Relaxed structures: F-43m ZnS(110) on R-3m Bi2Te3(0001)

4 cells of ZnS(110) on 5 of Bi2Te3(0001), with [1-10] along [10-10]; the film is strained by +2.2% and +0.2% in the plane and −1.0% along its normal. The learned potential PET-MAD placed the film on the substrate, for up to three pairs of terminations. DFT then relaxed up to 6 Å on each side of the interface, with the rest of the substrate held and the rest of the film rigid, and the same atoms of each slab alone.

The strained slab of F-43m ZnS(110) alone (40 S and 40 Zn atoms), relaxed in r2SCAN+rVV10:
80
Lattice="0 7.6092 0 -10.983 -3.8046 0 0 0 30.24" pbc="T T F"
S -8.443 0.602 6.558
S -2.952 0.602 6.558
S -8.443 4.407 6.558
S -2.952 4.406 6.559
Zn -9.502 -1.299 7.117
Zn -4.011 -1.3 7.116
Zn -9.502 2.505 7.116
Zn -4.01 2.505 7.117
Zn -7.139 0.599 8.462
Zn -1.648 0.599 8.462
Zn -7.139 4.404 8.463
Zn -1.647 4.404 8.462
S -5.776 -1.304 8.557
S -5.776 2.501 8.557
S -0.285 2.501 8.557
S -0.284 6.307 8.556
Zn -9.872 -1.308 10.445
Zn -4.38 -1.308 10.445
S -8.504 0.595 10.404
S -3.013 0.595 10.404
Zn -9.872 2.497 10.444
Zn -4.381 2.497 10.445
S -8.504 4.399 10.404
S -3.012 4.398 10.403
S -5.777 -1.315 12.298
Zn -7.138 0.588 12.298
Zn -1.647 0.588 12.298
S -5.777 2.49 12.298
S -0.285 2.49 12.298
Zn -7.138 4.392 12.298
Zn -1.647 4.392 12.298
S -0.285 6.295 12.298
Zn -9.884 -1.315 14.178
Zn -4.393 -1.315 14.178
S -8.522 0.588 14.178
S -3.031 0.588 14.178
Zn -9.884 2.49 14.178
Zn -4.393 2.49 14.178
S -8.522 4.392 14.178
S -3.031 4.392 14.178
S -5.777 -1.315 16.058
Zn -7.138 0.588 16.058
Zn -1.647 0.588 16.058
S -5.777 2.49 16.058
S -0.285 2.49 16.058
Zn -7.138 4.392 16.058
Zn -1.647 4.392 16.058
S -0.285 6.295 16.058
Zn -9.884 -1.315 17.938
Zn -4.393 -1.315 17.938
S -8.522 0.588 17.938
S -3.031 0.588 17.938
Zn -9.884 2.49 17.938
Zn -4.393 2.49 17.938
S -8.522 4.392 17.938
S -3.031 4.392 17.938
S -5.754 -1.308 19.835
Zn -7.125 0.594 19.789
Zn -1.633 0.594 19.789
S -5.754 2.496 19.835
S -0.263 2.496 19.835
Zn -7.125 4.399 19.789
Zn -1.633 4.399 19.789
S -0.263 6.301 19.835
S -8.521 0.598 21.68
S -3.03 0.598 21.68
S -8.521 4.403 21.68
S -3.03 4.403 21.68
Zn -9.884 -1.304 21.776
Zn -4.393 -1.304 21.776
Zn -9.884 2.501 21.776
Zn -4.393 2.501 21.776
Zn -6.754 0.604 23.122
Zn -1.262 0.604 23.122
Zn -6.754 4.409 23.122
Zn -1.262 4.409 23.122
S -5.696 -1.299 23.682
S -5.696 2.506 23.682
S -0.205 2.506 23.682
S -0.205 6.31 23.682
